Relaxed structures: Fdd2 PtF4(010) on Fd-3m Si(100)

3 cells of PtF4(010) on 5 of Si(100), with [001] along [001]; the film is strained by −1.8% and −2.0% in the plane and +2.6% along its normal. The learned potential PET-MAD placed the film on the substrate, for up to three pairs of terminations. DFT then relaxed up to 6 Å on each side of the interface, with the rest of the substrate held and the rest of the film rigid, and the same atoms of each slab alone.

The interface (96 F, 10 H, 24 Pt and 85 Si atoms), relaxed in r2SCAN+rVV10:
215
Lattice="3.8403 3.8403 0 -11.5209 7.6806 0 0 0 57.6" pbc="T T F"
H -1.918 1.659 6.797
H -5.758 5.5 6.797
H -1.917 5.5 6.797
H -9.598 9.34 6.797
H -5.758 9.34 6.797
H -1.926 3.691 7.947
H 1.915 3.691 7.947
H -9.606 7.531 7.947
H -5.766 7.531 7.947
H -1.926 7.531 7.947
Si -1.92 2.223 8.171
Si 1.92 2.223 8.171
Si -5.761 6.063 8.171
Si -1.92 6.063 8.171
Si -5.761 9.904 8.171
Si -0.001 1.895 9.462
Si -7.682 5.736 9.462
Si -3.842 5.736 9.462
Si -0.001 5.736 9.462
Si -7.682 9.576 9.462
Si -3.84 3.818 10.819
Si 0 3.818 10.819
Si -7.68 7.658 10.819
Si -3.84 7.658 10.819
Si -7.68 11.498 10.819
Si -5.761 3.842 12.175
Si -1.921 3.842 12.175
Si 1.92 3.842 12.175
Si -9.601 7.683 12.175
Si -5.761 7.683 12.175
Si -1.92 1.92 13.529
Si 1.92 1.92 13.529
Si -5.76 5.76 13.529
Si -1.92 5.76 13.529
Si -5.76 9.601 13.529
Si 0 1.92 14.887
Si -7.681 5.76 14.887
Si -3.84 5.76 14.887
Si 0 5.76 14.887
Si -7.681 9.601 14.887
Si 0 0 16.245
Si -3.84 3.84 16.245
Si 0 3.84 16.245
Si -7.681 7.681 16.245
Si -3.84 7.681 16.245
Si -5.76 3.84 17.602
Si -1.92 3.84 17.602
Si 1.92 3.84 17.602
Si -9.601 7.681 17.602
Si -5.76 7.681 17.602
Si -1.92 1.92 18.96
Si 1.92 1.92 18.96
Si -5.76 5.76 18.96
Si -1.92 5.76 18.96
Si -5.76 9.601 18.96
Si 0 1.92 20.318
Si -7.681 5.76 20.318
Si -3.84 5.76 20.318
Si 0 5.76 20.318
Si -7.681 9.601 20.318
Si 0 0 21.676
Si -3.84 3.84 21.676
Si 0 3.84 21.676
Si -7.681 7.681 21.676
Si -3.84 7.681 21.676
Si -5.76 3.84 23.033
Si -1.92 3.84 23.033
Si 1.92 3.84 23.033
Si -9.601 7.681 23.033
Si -5.76 7.681 23.033
Si -1.92 1.92 24.391
Si 1.92 1.92 24.391
Si -5.76 5.76 24.391
Si -1.92 5.76 24.391
Si -5.76 9.601 24.391
Si -3.847 5.729 25.723
Si -7.683 5.799 25.685
Si -0.013 1.931 25.81
Si 0.006 5.712 25.768
Si -7.674 9.627 25.764
Si -3.814 7.717 26.954
Si -3.942 3.798 27.088
Si -7.663 7.678 27.071
Si -11.497 7.682 27.19
Si -0.053 3.838 27.25
Si -5.675 7.59 28.285
Si -2.045 7.684 28.436
Si -2.111 4.01 28.519
Si -9.503 7.649 28.531
Si 1.941 3.779 28.622
F -7.515 9.656 29.429
Si -1.88 2.016 29.68
Si -5.167 5.74 29.678
Si -5.752 9.438 29.717
Si -2.724 5.922 29.887
Si -9.156 9.437 30.035
F -0.404 2.604 30.333
F -1.175 5.667 30.842
F 0.145 0.179 31.045
F -5.825 6.785 30.986
F -2.51 1.73 31.107
F -5.522 4.594 31.063
F -3.243 6.545 31.323
F -8.435 8.823 31.342
Pt -5.41 8.617 31.756
Pt 0.578 1.841 31.928
Pt -4.49 3.321 32.16
F 1.043 3.615 32.746
F -9.036 6.499 32.745
F -3.897 4.929 33.091
F -1.453 4.217 33.331
F -3.38 2.32 33.464
F -6.585 5.614 33.526
F -9.905 8.896 33.484
F -7.88 10.8 33.48
F -4.787 7.584 33.586
Pt 0.141 4.388 34.327
Pt -10.052 7.083 34.346
Pt -4.956 5.816 34.459
F -0.054 2.66 35.061
F -6.331 9.207 35.095
F -5.084 4.088 35.238
F 1.919 4.664 35.228
F -8.255 7.286 35.225
F -3.148 6.061 35.283
F -0.615 5.307 35.904
F -2.507 3.45 35.982
F -5.758 6.745 35.984
F -10.838 7.891 35.965
F -3.772 8.568 35.996
F -8.936 9.846 35.997
Pt 2.701 3.844 36.832
Pt -2.42 5.124 36.832
Pt -7.54 6.404 36.832
F -0.918 1.836 37.679
F 1.012 3.704 37.666
F -4.109 4.984 37.666
F -9.229 6.264 37.666
F -2.198 6.956 37.679
F -7.319 8.236 37.679
F -3.471 2.436 38.463
F -1.558 4.399 38.456
F -6.678 5.679 38.456
F -4.752 7.556 38.463
F -9.872 8.836 38.463
F -7.958 10.8 38.456
Pt -1.781 2.565 39.297
Pt -3.061 7.686 39.297
Pt -8.182 8.966 39.297
F 0.059 2.768 40.121
F -5.061 4.048 40.121
F -6.342 9.169 40.121
F 1.936 4.748 40.16
F -3.185 6.028 40.16
F -8.305 7.308 40.16
F -2.507 3.424 40.922
F -0.642 5.398 40.865
F -5.762 6.678 40.865
F -10.883 7.959 40.865
F -3.787 8.544 40.922
F -8.907 9.824 40.922
Pt 0.781 1.923 41.753
Pt -4.34 3.204 41.753
Pt -5.62 8.324 41.753
F -0.908 1.784 42.587
F 1.002 3.756 42.599
F -4.118 5.036 42.599
F -9.239 6.316 42.599
F -2.188 6.904 42.587
F -7.309 8.184 42.587
F -3.478 2.479 43.376
F -1.551 4.356 43.384
F -6.672 5.636 43.384
F -4.758 7.599 43.376
F -9.879 8.88 43.376
F -7.952 10.756 43.384
Pt 0.139 4.485 44.217
Pt -4.981 5.766 44.217
Pt -10.102 7.046 44.217
F 0.012 2.805 45.041
F -5.108 4.086 45.041
F -6.388 9.206 45.041
F 1.95 4.713 45.09
F -3.171 5.993 45.09
F -8.291 7.273 45.09
F -0.592 5.36 45.813
F -5.712 6.64 45.813
F -10.833 7.92 45.813
F -2.588 3.446 45.975
F -3.868 8.567 45.975
F -8.989 9.847 45.975
Pt 2.727 3.893 46.7
Pt -2.394 5.173 46.7
Pt -7.514 6.453 46.7
F -0.786 1.885 47.458
F -2.066 7.005 47.458
F -7.186 8.285 47.458
F 1.076 3.812 47.617
F -4.044 5.092 47.617
F -9.165 6.372 47.617
F -1.428 4.517 48.275
F -6.549 5.797 48.275
F -7.829 10.917 48.275
F -3.22 2.539 48.648
F -4.5 7.66 48.648
F -9.62 8.94 48.648
Pt -1.436 2.704 49.177
Pt -2.716 7.824 49.177
Pt -7.836 9.104 49.177
F -1.281 1.085 50.091
F -2.561 6.205 50.091
F -7.682 7.485 50.091
F -1.92 3.549 50.777
F -7.041 4.829 50.777
F -8.321 9.949 50.777

The strained slab of Fdd2 PtF4(010) alone (96 F and 24 Pt atoms), relaxed in r2SCAN+rVV10:
120
Lattice="3.8403 3.8403 0 -11.5209 7.6806 0 0 0 33.6" pbc="T T F"
F 2.726 3.437 6.854
F -2.399 4.739 6.875
F -7.452 5.961 6.897
F 0.918 1.447 7.329
F -0.348 6.566 7.324
F -5.472 7.843 7.315
F -8 8.764 7.948
F -1.573 2.394 7.957
F -2.892 7.438 8.014
Pt 2.214 2.367 8.295
Pt -2.906 3.652 8.304
Pt -4.191 8.741 8.319
F 0.808 3.854 8.674
F -4.345 5.103 8.688
F -9.43 6.406 8.673
F 3.466 3.478 9.472
F -1.663 4.759 9.493
F -6.806 5.987 9.54
F -3.42 2.568 9.925
F -4.781 7.677 9.926
F -9.82 8.973 9.922
Pt 0.065 4.509 10.362
Pt -5.063 5.771 10.382
Pt -10.176 7.072 10.357
F -0.274 2.726 10.902
F -6.69 9.137 10.908
F -5.364 3.991 10.953
F 1.864 4.562 11.253
F -3.26 5.851 11.258
F -8.386 7.136 11.264
F -0.667 5.276 12.044
F -10.911 7.842 12.035
F -2.602 3.387 12.111
F -5.784 6.55 12.059
F -3.884 8.51 12.103
F -9.007 9.788 12.109
Pt 2.628 3.796 12.901
Pt -2.492 5.076 12.901
Pt -7.612 6.356 12.901
F -0.99 1.788 13.748
F 0.939 3.656 13.735
F -4.181 4.937 13.735
F -9.301 6.217 13.735
F -2.271 6.909 13.748
F -7.391 8.189 13.748
F -3.544 2.388 14.532
F -1.63 4.352 14.524
F -6.751 5.632 14.524
F -4.824 7.508 14.532
F -9.944 8.789 14.532
F -8.031 10.752 14.524
Pt -1.854 2.518 15.365
Pt -3.134 7.638 15.365
Pt -8.254 8.918 15.365
F -0.013 2.721 16.189
F -5.134 4.001 16.189
F 1.863 4.701 16.228
F -3.257 5.981 16.228
F -8.377 7.261 16.228
F -6.414 9.121 16.189
F -0.714 5.351 16.934
F -5.835 6.631 16.934
F -10.955 7.911 16.934
F -2.579 3.376 16.991
F -3.859 8.497 16.991
F -8.98 9.777 16.991
Pt 0.708 1.876 17.821
Pt -4.412 3.156 17.821
Pt -5.692 8.277 17.821
F -0.981 1.736 18.655
F 0.93 3.709 18.668
F -4.191 4.989 18.668
F -9.311 6.269 18.668
F -2.261 6.857 18.655
F -7.381 8.137 18.655
F -3.551 2.432 19.445
F -4.831 7.552 19.445
F -9.951 8.832 19.445
F -1.624 4.308 19.453
F -6.744 5.588 19.453
F -8.024 10.709 19.453
Pt 0.067 4.438 20.286
Pt -5.054 5.718 20.286
Pt -10.174 6.998 20.286
F -0.06 2.758 21.11
F -5.181 4.038 21.11
F -6.461 9.159 21.11
F 1.877 4.665 21.159
F -3.243 5.946 21.159
F -8.363 7.226 21.159
F -0.664 5.312 21.882
F -5.785 6.593 21.882
F -10.905 7.873 21.882
F -2.661 3.399 22.044
F -3.941 8.519 22.044
F -9.061 9.799 22.044
Pt 2.654 3.846 22.769
Pt -2.466 5.126 22.769
Pt -7.587 6.406 22.769
F -0.858 1.837 23.527
F -2.138 6.958 23.527
F -7.259 8.238 23.527
F 1.003 3.765 23.686
F -4.117 5.045 23.686
F -9.237 6.325 23.686
F -1.501 4.469 24.344
F -6.621 5.749 24.344
F -7.901 10.87 24.344
F -3.292 2.492 24.717
F -4.572 7.612 24.717
F -9.693 8.893 24.717
Pt -1.508 2.656 25.246
Pt -2.788 7.777 25.246
Pt -7.909 9.057 25.246
F -1.353 1.037 26.16
F -2.634 6.158 26.16
F -7.754 7.438 26.16
F -1.993 3.501 26.846
F -7.113 4.781 26.846
F -8.393 9.902 26.846
